Relaxed structures from a DFT study of Ti on Si's site at the Si core of the Frank partial of vacancy type in SiC (P63mc)

They can include metastable forms and reference structures, such as a clean host or a free molecule. Learned potentials proposed many of the starting structures, and made any amorphous part.

The defect in the dipole's cell (C360Si359Ti, charge +2), relaxed in r2SCAN:
720
Lattice="15.9459 -19.0004 0.0069 16.0182 19.0004 0.1043 0 0 12.3107" pbc="T T T"
Si 21.264 -10.882 0.045
C 15.934 -9.077 0.032
Si 19.47 -8.434 0.048
C 14.193 -6.492 0.05
C 21.253 -8.987 0.053
C 19.479 -6.543 0.068
Si 15.976 -5.933 0.065
Si 21.227 -5.863 0.066
C 16.025 -4.061 0.098
C 21.251 -3.991 0.087
C 10.708 -3.71 0.066
Si 17.783 -3.44 0.1
Si 12.545 -3.338 0.099
C 17.862 -1.566 0.133
Si 16.118 -0.934 0.149
Si 21.257 -0.931 0.083
C 8.99 2.868 0.119
C 19.479 3.421 0.137
Si 21.238 3.981 0.124
Si 16.024 4.06 0.144
C 10.689 5.61 0.115
Si 7.119 5.749 0.066
C 21.275 5.837 0.106
C 16.008 5.933 0.119
Si 12.456 6.378 0.116
Si 17.767 6.574 0.111
C 7.127 7.661 0.065
C 12.466 8.261 0.096
C 17.768 8.464 0.091
Si 10.658 8.683 0.086
Si 15.992 9.08 0.09
C 10.659 10.576 0.067
C 12.689 -1.511 0.179
Si 10.978 -0.869 0.23
C 16.116 0.931 0.177
C 21.168 0.891 0.184
Si 14.379 1.552 0.199
Si 19.465 1.557 0.164
C 14.289 3.413 0.156
Si 10.732 3.748 0.151
C 11.042 0.92 0.289
Si 9.222 1.025 0.396
Si 6.361 0.23 1.224
C 4.498 -0.357 1.349
C 7.999 -3.32 1.408
Si 4.464 -2.306 1.422
Si 0.807 0.327 1.434
C 25.302 0.32 1.358
C 16.791 -16.752 1.477
C 18.622 -14.198 1.523
C 13.231 -14.051 1.51
Si 15.034 -13.493 1.519
Si 20.41 -13.516 1.549
C 15.04 -11.575 1.546
C 9.727 -11.119 1.525
Si 13.284 -10.83 1.54
C 7.945 -8.396 1.506
Si 11.512 -8.153 1.542
C 6.166 -5.678 1.48
Si 7.971 -5.227 1.465
C 2.633 -2.902 1.45
Si 23.76 -0.678 1.5
Si 27.213 0.503 1.524
C 6.353 2.288 1.481
Si 2.674 2.88 1.474
C 20.403 -11.583 1.575
Si 18.608 -10.995 1.563
C 18.598 -9.092 1.581
C 13.264 -8.938 1.557
C 23.923 -8.737 1.601
Si 16.827 -8.459 1.577
Si 22.117 -8.299 1.595
C 16.842 -6.568 1.601
C 22.12 -6.414 1.607
C 11.517 -6.271 1.558
Si 18.604 -5.938 1.609
Si 13.335 -5.835 1.591
Si 23.861 -5.702 1.6
C 18.643 -4.063 1.635
C 13.394 -3.985 1.634
C 23.861 -3.821 1.597
Si 15.175 -3.42 1.643
Si 20.384 -3.406 1.633
Si 25.56 -3.15 1.592
Si 9.816 -3.012 1.608
C 29.116 -2.923 1.576
C 30.909 -0.304 1.551
C 27.362 2.489 1.587
Si 29.195 3.016 1.592
Si 8.04 3.31 1.632
Si 23.874 3.754 1.599
C 8.031 5.224 1.618
C 23.929 5.608 1.606
Si 25.75 5.982 1.613
Si 9.776 6.1 1.645
Si 20.414 6.503 1.641
C 9.796 7.989 1.628
Si 7.98 8.375 1.606
C 15.122 8.427 1.633
C 20.419 8.384 1.624
Si 23.994 8.715 1.616
Si 13.329 8.943 1.631
Si 18.656 9.076 1.626
C 13.318 10.85 1.61
C 18.643 10.974 1.609
Si 11.513 11.295 1.604
Si 22.203 11.412 1.606
Si 16.862 11.634 1.607
C 11.493 13.231 1.592
C 16.845 13.556 1.588
Si 13.232 14.098 1.587
Si 18.645 14.173 1.581
Si 14.992 16.76 1.564
C 15.272 -1.554 1.688
C 20.477 -1.542 1.666
Si 13.543 -0.915 1.717
Si 18.705 -0.936 1.678
C 13.565 0.928 1.749
C 18.682 0.928 1.723
Si 22.045 1.44 1.697
Si 16.94 1.565 1.717
C 11.678 3.325 1.702
C 22.093 3.301 1.657
C 16.89 3.44 1.686
Si 13.406 3.993 1.692
Si 18.631 4.06 1.676
C 13.37 5.846 1.66
C 18.639 5.931 1.653
Si 15.123 6.539 1.654
C 9.949 -1.179 1.798
Si 11.824 1.509 1.803
C 8.764 -0.069 2.045
C 7.284 -0.56 2.612
Si 7.183 -2.512 2.902
Si 3.577 0.307 2.922
C 14.053 -16.694 3.02
Si 15.888 -16.095 3.023
Si 8.846 -7.854 3.044
C 8.832 -5.955 3.022
Si 5.316 -4.949 3.011
C 5.348 -3.005 2.971
C 1.729 -0.324 2.962
C 3.593 2.239 3.004
Si 5.41 2.91 3.029
C 15.918 -14.173 3.053
Si 17.718 -13.555 3.066
Si 12.382 -13.311 3.053
C 17.718 -11.635 3.095
C 12.379 -11.398 3.075
Si 15.942 -10.971 3.089
Si 21.264 -10.882 3.121
Si 10.635 -10.578 3.065
C 15.935 -9.076 3.109
C 21.253 -8.987 3.127
C 10.598 -8.687 3.073
Si 14.176 -8.371 3.102
Si 19.472 -8.432 3.125
Si 24.792 -8.042 3.141
C 14.193 -6.492 3.127
C 19.484 -6.538 3.145
C 24.79 -6.154 3.136
Si 15.977 -5.932 3.143
Si 10.659 -5.575 3.096
Si 26.514 -5.301 3.14
C 10.707 -3.71 3.143
C 26.485 -3.264 3.131
Si 28.201 -2.3 3.114
C 23.161 -1.37 3.142
C 28.098 -0.275 3.078
Si 29.998 0.361 3.094
Ti 24.436 1.136 3.079
Si 26.552 3.29 3.141
C 5.386 4.875 3.081
Si 7.119 5.749 3.144
C 7.127 7.661 3.142
C 10.659 10.576 3.145
C 21.305 10.841 3.146
C 15.975 10.984 3.149
Si 14.179 11.556 3.146
Si 19.541 11.585 3.144
C 14.149 13.5 3.127
C 19.53 13.505 3.124
Si 15.938 14.19 3.124
C 15.911 16.119 3.105
Si 17.74 16.752 3.091
Si 21.234 -5.857 3.152
C 16.027 -4.061 3.176
C 21.268 -3.977 3.163
Si 17.785 -3.439 3.18
Si 12.544 -3.338 3.177
Si 23 -3.286 3.153
C 17.866 -1.565 3.216
Si 16.12 -0.935 3.228
Si 21.312 -0.919 3.23
C 8.989 2.868 3.196
C 24.677 3.084 3.154
C 14.292 3.412 3.235
C 19.491 3.421 3.217
Si 10.732 3.748 3.229
Si 21.25 3.971 3.206
Si 16.027 4.06 3.223
C 26.597 5.217 3.15
C 10.688 5.61 3.192
C 21.281 5.831 3.175
C 16.009 5.933 3.197
Si 23.077 6.318 3.151
Si 12.456 6.378 3.194
Si 17.769 6.573 3.189
C 23.078 8.191 3.153
C 12.466 8.261 3.174
C 17.768 8.464 3.168
Si 10.658 8.683 3.165
Si 21.323 8.952 3.158
Si 15.992 9.08 3.168
C 12.687 -1.512 3.257
Si 10.977 -0.869 3.308
C 16.121 0.93 3.259
C 21.292 0.915 3.307
Si 14.382 1.552 3.278
Si 19.527 1.562 3.262
C 11.041 0.92 3.367
Si 9.221 1.025 3.474
Si 6.36 0.23 4.302
C 4.498 -0.357 4.427
Si 7.97 -5.227 4.543
C 7.998 -3.32 4.486
C 2.633 -2.902 4.528
Si 4.463 -2.306 4.5
Si 0.809 0.327 4.513
C 16.793 -16.751 4.556
C 18.623 -14.198 4.601
C 13.238 -14.042 4.588
Si 15.038 -13.488 4.597
Si 20.41 -13.516 4.627
C 15.042 -11.572 4.623
C 9.732 -11.109 4.602
Si 18.608 -10.995 4.64
Si 13.285 -10.829 4.617
C 13.264 -8.937 4.633
C 7.945 -8.393 4.583
Si 11.511 -8.152 4.618
C 11.517 -6.27 4.635
C 6.165 -5.678 4.557
C 30.914 -0.305 4.634
C 25.412 0.359 4.63
Si 27.283 0.516 4.63
C 6.353 2.288 4.559
Si 2.675 2.88 4.552
Si 14.992 16.759 4.644
C 20.403 -11.583 4.652
C 18.599 -9.093 4.657
C 23.924 -8.738 4.679
Si 16.827 -8.458 4.654
Si 22.115 -8.304 4.673
C 16.843 -6.568 4.678
C 22.116 -6.429 4.684
Si 18.605 -5.938 4.688
Si 13.335 -5.835 4.668
Si 23.857 -5.709 4.684
C 18.646 -4.063 4.71
C 13.394 -3.986 4.711
C 23.846 -3.879 4.678
Si 15.175 -3.42 4.72
Si 20.39 -3.406 4.715
Si 9.816 -3.012 4.686
Si 25.498 -2.985 4.697
C 29.119 -2.928 4.655
Si 24.252 -1.115 4.699
C 27.388 2.507 4.671
Si 29.209 3.028 4.672
Si 8.039 3.31 4.709
Si 23.873 3.808 4.692
C 8.031 5.224 4.695
C 23.932 5.645 4.691
C 13.371 5.846 4.737
C 18.642 5.93 4.73
Si 25.755 5.996 4.692
Si 9.776 6.1 4.723
Si 15.124 6.54 4.732
Si 20.417 6.502 4.717
C 9.796 7.989 4.706
Si 7.981 8.376 4.684
C 15.122 8.427 4.711
C 20.42 8.383 4.699
Si 23.995 8.719 4.693
Si 13.329 8.944 4.709
Si 18.657 9.076 4.702
C 13.318 10.851 4.688
C 18.643 10.974 4.686
Si 11.511 11.299 4.682
Si 22.203 11.413 4.683
Si 16.862 11.634 4.684
C 11.495 13.236 4.669
C 16.844 13.556 4.666
Si 13.231 14.097 4.664
Si 18.644 14.174 4.658
C 15.271 -1.555 4.764
C 20.48 -1.544 4.756
Si 13.542 -0.916 4.793
Si 18.715 -0.937 4.759
C 13.565 0.927 4.825
C 18.708 0.928 4.8
Si 16.957 1.565 4.792
C 11.678 3.325 4.779
C 16.896 3.439 4.763
C 22.089 3.36 4.759
Si 13.407 3.993 4.769
Si 18.639 4.059 4.757
C 9.947 -1.18 4.876
Si 11.824 1.509 4.88
Si 22.176 1.524 4.89
C 8.763 -0.069 5.122
C 7.283 -0.561 5.69
C 5.348 -3.005 6.049
Si 7.183 -2.512 5.98
C 1.73 -0.324 6.042
Si 3.577 0.307 6
Si 24.573 1.266 5.998
C 14.057 -16.693 6.1
Si 15.889 -16.095 6.102
C 15.92 -14.172 6.131
Si 17.719 -13.554 6.143
Si 12.388 -13.301 6.132
Si 10.638 -10.573 6.144
Si 8.846 -7.853 6.122
C 8.831 -5.954 6.099
Si 5.315 -4.949 6.089
C 3.593 2.239 6.082
Si 5.41 2.91 6.107
C 17.719 -11.635 6.172
C 12.383 -11.391 6.153
Si 15.943 -10.97 6.167
Si 21.265 -10.884 6.199
C 15.935 -9.075 6.186
C 21.252 -8.992 6.206
C 10.599 -8.684 6.152
Si 14.176 -8.37 6.179
Si 19.47 -8.435 6.203
Si 24.798 -8.038 6.22
C 14.193 -6.492 6.204
C 19.479 -6.545 6.223
C 24.8 -6.159 6.216
Si 15.977 -5.933 6.22
Si 21.23 -5.868 6.228
Si 10.659 -5.575 6.173
Si 26.523 -5.264 6.224
C 21.252 -3.998 6.243
C 10.707 -3.711 6.221
Si 22.985 -3.32 6.226
C 26.503 -3.329 6.216
Si 28.184 -2.326 6.198
C 23.153 -1.423 6.209
C 28.121 -0.274 6.17
Si 30.002 0.358 6.181
C 24.697 3.085 6.208
Si 26.562 3.323 6.216
C 5.386 4.875 6.159
C 26.603 5.238 6.227
Si 7.119 5.749 6.222
Si 23.074 6.335 6.233
C 7.128 7.66 6.22
C 23.077 8.203 6.232
C 17.769 8.464 6.245
Si 10.66 8.684 6.242
Si 21.322 8.955 6.236
Si 15.993 9.08 6.246
C 10.663 10.573 6.222
C 21.304 10.844 6.224
C 15.975 10.984 6.227
Si 14.178 11.555 6.224
Si 19.54 11.586 6.222
C 14.148 13.499 6.206
C 19.53 13.506 6.201
Si 15.936 14.189 6.202
C 15.91 16.118 6.184
Si 17.739 16.752 6.17
C 16.027 -4.061 6.252
Si 17.786 -3.44 6.256
Si 12.544 -3.338 6.254
C 17.864 -1.565 6.289
C 12.685 -1.512 6.333
Si 16.121 -0.936 6.303
Si 21.355 -0.914 6.294
C 16.125 0.93 6.329
Si 19.551 1.556 6.347
C 8.989 2.868 6.274
C 14.293 3.412 6.311
C 19.494 3.422 6.299
Si 10.731 3.749 6.306
Si 21.245 3.995 6.298
Si 16.029 4.059 6.299
C 10.688 5.61 6.269
C 21.277 5.85 6.262
C 16.01 5.932 6.273
Si 12.456 6.378 6.271
Si 17.77 6.573 6.266
C 12.467 8.26 6.251
Si 10.975 -0.869 6.385
C 11.04 0.92 6.443
C 21.311 0.917 6.407
Si 14.385 1.552 6.351
Si 9.22 1.025 6.551
Si 6.36 0.23 7.38
C 4.498 -0.357 7.505
C 16.793 -16.752 7.634
C 6.165 -5.677 7.635
Si 7.97 -5.226 7.621
C 7.999 -3.32 7.564
C 2.633 -2.902 7.606
Si 4.463 -2.306 7.578
Si 0.809 0.326 7.594
C 25.284 0.451 7.575
C 6.353 2.288 7.637
Si 2.674 2.88 7.63
C 18.622 -14.198 7.679
C 13.238 -14.041 7.665
Si 15.038 -13.488 7.674
Si 20.41 -13.516 7.705
C 15.043 -11.572 7.701
C 20.403 -11.584 7.73
C 9.732 -11.104 7.68
Si 18.608 -10.996 7.718
Si 13.287 -10.826 7.696
C 18.597 -9.095 7.735
C 13.264 -8.935 7.712
Si 16.827 -8.459 7.732
C 7.945 -8.391 7.662
Si 11.512 -8.151 7.697
C 11.517 -6.27 7.713
Si 13.335 -5.836 7.745
C 29.119 -2.932 7.737
Si 24.228 -1.102 7.72
C 30.917 -0.306 7.716
Si 27.221 0.528 7.675
C 27.377 2.515 7.741
Si 29.203 3.027 7.746
C 16.843 13.556 7.744
Si 13.226 14.092 7.745
Si 18.644 14.174 7.736
Si 14.989 16.757 7.723
C 23.925 -8.74 7.757
Si 22.116 -8.306 7.75
C 16.841 -6.569 7.756
C 22.117 -6.435 7.762
Si 18.603 -5.94 7.764
Si 23.862 -5.712 7.758
C 18.641 -4.065 7.788
C 13.394 -3.986 7.788
C 23.845 -3.89 7.758
Si 15.174 -3.421 7.796
Si 20.385 -3.407 7.787
Si 9.816 -3.012 7.763
Si 25.497 -2.972 7.754
C 15.267 -1.556 7.837
C 20.481 -1.545 7.815
Si 18.717 -0.938 7.828
Si 8.039 3.31 7.787
C 16.893 3.44 7.84
C 22.093 3.358 7.838
Si 23.877 3.806 7.761
Si 13.406 3.993 7.845
Si 18.636 4.059 7.834
C 8.031 5.223 7.773
C 23.934 5.645 7.76
C 13.371 5.846 7.814
C 18.64 5.932 7.808
Si 25.757 6.002 7.77
Si 9.777 6.1 7.801
Si 15.124 6.539 7.808
Si 20.413 6.51 7.798
C 9.798 7.988 7.783
Si 7.982 8.376 7.761
C 15.123 8.426 7.788
C 20.418 8.389 7.779
Si 23.996 8.722 7.772
Si 13.33 8.944 7.786
Si 18.656 9.078 7.781
C 13.32 10.847 7.766
C 18.642 10.976 7.764
Si 11.514 11.301 7.761
Si 22.203 11.413 7.761
Si 16.861 11.634 7.762
C 11.498 13.221 7.751
Si 13.54 -0.915 7.868
C 13.562 0.927 7.898
C 18.699 0.927 7.87
Si 16.953 1.564 7.865
C 11.677 3.325 7.856
C 9.948 -1.179 7.954
Si 11.823 1.509 7.955
Si 22.172 1.518 8.009
C 8.764 -0.069 8.2
C 7.284 -0.56 8.768
Si 24.48 1.283 9.026
C 5.348 -3.005 9.127
Si 7.183 -2.512 9.058
C 1.731 -0.324 9.12
Si 3.577 0.307 9.079
C 14.05 -16.693 9.175
Si 15.886 -16.096 9.178
C 15.918 -14.173 9.209
Si 17.718 -13.555 9.221
Si 12.387 -13.3 9.208
C 12.384 -11.389 9.231
Si 15.943 -10.971 9.245
Si 10.638 -10.573 9.222
C 10.599 -8.684 9.231
Si 8.846 -7.853 9.201
C 8.832 -5.954 9.178
Si 5.316 -4.949 9.167
C 28.078 -0.272 9.227
Si 29.984 0.358 9.248
C 3.593 2.239 9.16
Si 5.41 2.91 9.185
C 5.386 4.875 9.237
Si 17.739 16.752 9.248
C 17.719 -11.636 9.25
Si 21.264 -10.884 9.277
C 15.934 -9.076 9.265
C 21.252 -8.992 9.284
Si 14.175 -8.37 9.258
Si 19.47 -8.436 9.28
Si 24.798 -8.039 9.297
C 14.192 -6.492 9.282
C 19.478 -6.546 9.3
C 24.799 -6.161 9.298
Si 15.975 -5.934 9.298
Si 21.228 -5.87 9.3
Si 10.659 -5.575 9.252
Si 26.519 -5.261 9.29
C 16.024 -4.062 9.33
C 21.248 -4.001 9.317
C 10.708 -3.71 9.299
Si 17.781 -3.442 9.33
Si 12.545 -3.338 9.332
Si 22.979 -3.316 9.288
C 26.494 -3.328 9.292
Si 28.171 -2.325 9.269
C 23.139 -1.418 9.267
C 24.702 3.093 9.275
Si 26.553 3.324 9.287
C 26.605 5.24 9.303
C 10.689 5.61 9.347
Si 7.119 5.749 9.3
C 21.276 5.847 9.34
Si 23.075 6.326 9.309
Si 12.457 6.378 9.349
Si 17.767 6.574 9.343
C 7.128 7.66 9.298
C 23.078 8.197 9.31
C 12.468 8.259 9.329
C 17.768 8.465 9.323
Si 10.66 8.684 9.32
Si 21.322 8.954 9.315
Si 15.992 9.08 9.323
C 10.663 10.573 9.301
C 21.305 10.843 9.303
C 15.975 10.984 9.305
Si 14.178 11.555 9.301
Si 19.54 11.586 9.3
C 14.148 13.499 9.287
C 19.53 13.505 9.279
Si 15.936 14.189 9.281
C 15.911 16.118 9.263
C 17.853 -1.568 9.356
C 12.688 -1.512 9.411
Si 16.114 -0.935 9.375
Si 21.336 -0.917 9.355
C 16.112 0.93 9.399
Si 14.377 1.553 9.425
Si 19.518 1.554 9.423
C 8.989 2.868 9.352
C 14.289 3.413 9.388
C 19.487 3.421 9.376
Si 10.732 3.748 9.384
Si 21.242 3.991 9.368
Si 16.024 4.061 9.375
C 16.008 5.933 9.351
Si 10.977 -0.869 9.463
C 11.042 0.92 9.521
C 21.255 0.909 9.487
Si 9.221 1.025 9.629
Si 6.361 0.23 10.458
C 7.999 -3.32 10.642
C 4.499 -0.357 10.583
C 25.263 0.454 10.6
C 16.79 -16.752 10.711
C 13.235 -14.044 10.742
C 7.945 -8.394 10.74
C 6.165 -5.678 10.713
Si 7.971 -5.226 10.699
C 2.634 -2.902 10.684
Si 4.464 -2.306 10.656
Si 0.806 0.326 10.668
Si 27.201 0.531 10.737
C 6.353 2.288 10.714
Si 2.673 2.88 10.707
C 18.622 -14.198 10.757
Si 15.036 -13.49 10.752
Si 20.41 -13.516 10.783
C 15.042 -11.573 10.779
C 20.403 -11.583 10.808
C 9.731 -11.11 10.757
Si 18.608 -10.996 10.796
Si 13.286 -10.827 10.774
C 18.598 -9.095 10.814
C 13.264 -8.936 10.791
C 23.923 -8.739 10.835
Si 16.826 -8.46 10.81
Si 22.115 -8.305 10.827
Si 11.512 -8.152 10.776
C 16.839 -6.571 10.834
C 22.114 -6.432 10.84
C 11.517 -6.27 10.792
Si 18.6 -5.942 10.841
Si 13.335 -5.835 10.824
Si 23.855 -5.708 10.827
C 23.838 -3.881 10.834
Si 9.817 -3.012 10.841
Si 25.479 -2.962 10.809
C 29.114 -2.926 10.813
Si 24.212 -1.087 10.762
C 30.906 -0.305 10.787
C 27.371 2.511 10.815
Si 29.198 3.025 10.822
Si 23.877 3.787 10.831
C 23.934 5.629 10.84
Si 25.756 5.994 10.846
Si 7.981 8.376 10.839
C 13.318 10.851 10.844
C 18.643 10.975 10.842
Si 11.511 11.299 10.838
Si 22.203 11.413 10.839
Si 16.862 11.634 10.84
C 11.495 13.236 10.829
C 16.844 13.556 10.822
Si 13.229 14.098 10.822
Si 18.645 14.173 10.814
Si 14.988 16.759 10.798
C 18.636 -4.069 10.866
C 13.394 -3.985 10.867
Si 15.175 -3.42 10.875
Si 20.377 -3.417 10.856
C 15.271 -1.554 10.918
C 20.443 -1.561 10.866
Si 13.542 -0.915 10.948
Si 18.689 -0.939 10.894
C 18.654 0.924 10.936
Si 16.927 1.565 10.937
Si 8.04 3.31 10.865
C 11.677 3.324 10.935
C 22.09 3.347 10.908
C 16.886 3.441 10.916
Si 13.406 3.993 10.923
Si 18.628 4.062 10.907
C 8.031 5.223 10.851
C 13.37 5.846 10.893
C 18.638 5.933 10.885
Si 9.777 6.1 10.878
Si 15.123 6.54 10.887
Si 20.412 6.506 10.875
C 9.797 7.988 10.861
C 15.122 8.427 10.866
C 20.418 8.386 10.858
Si 23.995 8.717 10.85
Si 13.329 8.944 10.863
Si 18.656 9.077 10.859
C 9.949 -1.179 11.031
C 13.565 0.928 10.979
Si 11.824 1.509 11.035
Si 22.13 1.505 11.054
C 8.765 -0.069 11.278
C 7.285 -0.56 11.845
Si 7.183 -2.512 12.136
Si 24.482 1.247 12.082
Si 5.316 -4.949 12.244
C 5.349 -3.005 12.205
C 1.728 -0.324 12.196
Si 3.577 0.307 12.155
C 3.593 2.239 12.237
C 14.047 -16.694 12.252
Si 15.885 -16.096 12.256
C 15.917 -14.174 12.286
Si 17.717 -13.555 12.299
Si 12.383 -13.307 12.286
C 17.718 -11.636 12.329
C 12.381 -11.395 12.308
Si 15.942 -10.972 12.323
Si 10.636 -10.579 12.3
C 10.598 -8.688 12.309
Si 14.175 -8.371 12.336
Si 8.846 -7.854 12.278
C 8.832 -5.955 12.256
Si 10.659 -5.575 12.33
Si 28.192 -2.296 12.345
C 23.079 -1.416 12.299
C 28.077 -0.269 12.298
Si 29.986 0.363 12.322
Si 5.41 2.909 12.262
C 5.386 4.875 12.314
C 15.911 16.119 12.338
Si 17.74 16.752 12.325
Si 24.792 -8.042 12.375
C 24.789 -6.155 12.375
Si 26.511 -5.299 12.368
Si 22.975 -3.3 12.356
C 26.478 -3.261 12.363
C 24.703 3.054 12.36
Si 26.551 3.307 12.365
C 26.6 5.226 12.382
Si 23.075 6.314 12.386
C 23.078 8.189 12.388
Si 21.323 8.952 12.393
C 21.305 10.841 12.38
C 15.975 10.984 12.382
Si 14.179 11.556 12.378
Si 19.541 11.585 12.377
C 14.149 13.5 12.363
C 19.531 13.505 12.357
Si 15.938 14.19 12.358
